Relaxed structures from a DFT study of atomic F adsorbed on bare β-Ga2O3(010)

They can include metastable forms and reference structures, such as a clean host or a free molecule. Learned potentials proposed many of the starting structures, and made any amorphous part.

A slab (FGa48O72, net moment 1 μB), relaxed in r2SCAN+rVV10 with the first 40 atoms held:
121
Lattice="11.595 0 0 -2.9132 11.8541 0 0 0 25" pbc="T T F"
O 1.456 0.069 5.014
O 7.253 0.069 5.014
O 1.499 3.641 5.036
O 7.296 3.641 5.036
O 4.134 3.983 5
O 9.931 3.983 5
O -1.263 7.878 5.001
O 4.535 7.878 5.001
O 1.372 8.219 5.035
O 7.17 8.219 5.035
O 1.415 11.791 5.014
O 7.213 11.791 5.014
Ga 1.415 1.8 5.404
Ga 7.213 1.8 5.404
Ga -0.049 4.481 5.366
Ga 5.748 4.481 5.366
Ga 2.92 7.38 5.366
Ga 8.718 7.38 5.366
Ga 1.456 10.06 5.404
Ga 7.253 10.06 5.404
Ga 4.34 0.983 6.488
Ga 10.137 0.983 6.488
Ga 3.006 4.064 6.47
Ga 8.803 4.064 6.47
Ga -0.135 7.796 6.471
Ga 5.663 7.796 6.471
Ga -1.469 10.877 6.488
Ga 4.329 10.877 6.488
O 0.099 5.854 6.574
O 5.896 5.854 6.574
O 2.772 6.006 6.574
O 8.57 6.006 6.574
O 0.068 2.008 6.723
O 5.866 2.008 6.723
O 2.818 2.07 6.684
O 8.616 2.07 6.684
O 0.053 9.79 6.684
O 5.85 9.79 6.684
O 2.803 9.852 6.723
O 8.6 9.852 6.723
O 4.198 4.088 8.047
O 9.992 4.081 8.034
O -1.327 7.772 8.048
O 4.474 7.779 8.034
O 4.294 0.021 8.106
O 7.28 0.008 8.084
O 1.574 3.88 8.099
O 7.346 3.877 8.14
O 1.297 7.98 8.099
O 7.12 7.983 8.14
O -1.424 11.839 8.107
O 7.186 11.852 8.085
Ga 0.022 4.91 8.178
Ga 5.809 4.941 8.202
Ga 8.657 6.919 8.201
Ga 2.849 6.95 8.178
Ga 1.338 1.892 8.256
Ga 7.115 1.904 8.287
Ga 1.533 9.968 8.256
Ga 7.351 9.957 8.287
Ga 3.004 4.035 9.524
Ga 8.826 3.981 9.517
Ga -0.133 7.825 9.524
Ga 5.64 7.879 9.517
Ga 10.122 1.006 9.602
O 2.775 2.083 9.641
O 8.6 2.07 9.606
O 0.096 9.777 9.642
O 5.866 9.79 9.606
Ga 4.343 10.853 9.601
Ga 4.295 1.002 9.665
O 0.128 1.901 9.725
O 0.024 5.909 9.689
O 8.596 5.884 9.707
O 2.846 5.951 9.689
O 5.87 5.977 9.707
O 2.743 9.959 9.725
Ga -1.424 10.858 9.666
O 5.923 1.844 9.78
O 8.543 10.016 9.781
O 4.246 4.023 11.034
O -1.375 7.838 11.034
O 1.493 3.912 11.077
O 10.002 3.938 11.089
O 1.378 7.948 11.076
O 4.464 7.923 11.089
O 1.564 0.015 11.222
O 10.03 0.055 11.226
O 7.195 3.793 11.213
O 7.273 8.068 11.214
O 1.305 11.845 11.221
O 4.437 11.805 11.225
Ga 1.28 1.92 11.339
Ga -0.043 4.934 11.28
Ga 5.772 4.99 11.29
Ga 2.914 6.927 11.281
Ga 8.694 6.87 11.29
Ga 1.59 9.941 11.339
Ga 6.859 1.826 11.489
Ga 7.608 10.035 11.491
Ga 2.921 4.12 12.349
Ga -0.05 7.74 12.349
Ga 10.099 1.426 12.434
Ga 8.645 4.057 12.39
Ga 5.822 7.804 12.39
Ga 4.368 10.434 12.433
Ga 4.101 1.091 12.725
O 2.762 2.337 12.665
O 0.108 9.524 12.663
Ga -1.23 10.771 12.726
O 0.084 2.049 12.761
O 8.529 2.236 12.793
O 8.64 5.815 12.787
O 2.882 5.871 12.777
O -0.011 5.989 12.776
O 5.824 6.046 12.787
O 5.938 9.625 12.793
O 2.787 9.811 12.76
O 5.736 1.744 12.929
O 8.73 10.119 12.932
F 2.893 0.003 13.762
